Relaxed surfaces of HfTi2IrRu2 (P-3m1)

Miller indices refer to the conventional cell with roughly a = 4.4 Å, c = 5.4 Å. A slab's termination, or an adsorbate's site, needn't be the most stable one. Unless it was free, the lattice is the bulk crystal's, which may come from another functional.

A (11-20) slab (4 Hf, 4 Ir, 8 Ru and 8 Ti atoms), relaxed in RPBE:
24
Lattice="5.5131 0 0 0 7.7505 0 0 0 21.7121" pbc="T T F"
Hf 0 0 7.351
Ti 3.668 2.585 7.504
Ti 1.845 5.165 7.504
Ir 2.757 0 7.657
Ru 0.964 2.582 7.666
Ru 4.549 5.169 7.666
Ti 1.836 1.3 9.671
Ru 4.556 1.289 9.703
Ru 0.957 6.462 9.703
Ti 3.677 6.451 9.671
Hf 0 3.875 9.759
Ir 2.757 3.875 9.754
Hf 0 0 11.953
Ir 2.757 0 11.958
Ru 0.957 2.587 12.01
Ti 3.677 2.576 12.041
Ti 1.836 5.175 12.041
Ru 4.556 5.164 12.01
Ru 4.549 1.293 14.046
Ru 0.964 6.457 14.046
Ir 2.757 3.875 14.055
Ti 1.845 1.29 14.208
Ti 3.668 6.46 14.208
Hf 0 3.875 14.361

A (11-20) slab with CO added as an adsorbate (1 C, 4 Hf, 4 Ir, 1 O, 8 Ru and 8 Ti atoms), relaxed in RPBE with the first 12 atoms held:
26
Lattice="5.5131 0 0 0 7.7505 0 0 0 21.7121" pbc="T T F"
Hf 0 0 6.101
Ti 3.668 2.585 6.254
Ti 1.845 5.165 6.254
Ir 2.757 0 6.407
Ru 0.964 2.582 6.416
Ru 4.549 5.169 6.416
Ti 1.836 1.3 8.421
Ti 3.677 6.451 8.421
Ru 4.556 1.289 8.453
Hf 0 3.875 8.509
Ir 2.757 3.875 8.504
Ru 0.957 6.462 8.453
Hf 5.494 0.025 10.688
Ti 1.872 5.138 10.739
Ir 2.719 7.712 10.744
Ru 0.966 2.589 10.769
Ti 3.681 2.568 10.797
Ru 4.615 5.19 10.786
Ru 4.527 1.316 12.783
Ir 2.763 3.913 12.787
Ti 1.834 1.337 12.978
Ru 0.915 6.514 12.961
Ti 3.655 6.478 12.979
Hf 0.008 3.88 13.126
C 0.858 6.763 14.831
O 0.823 6.894 15.997
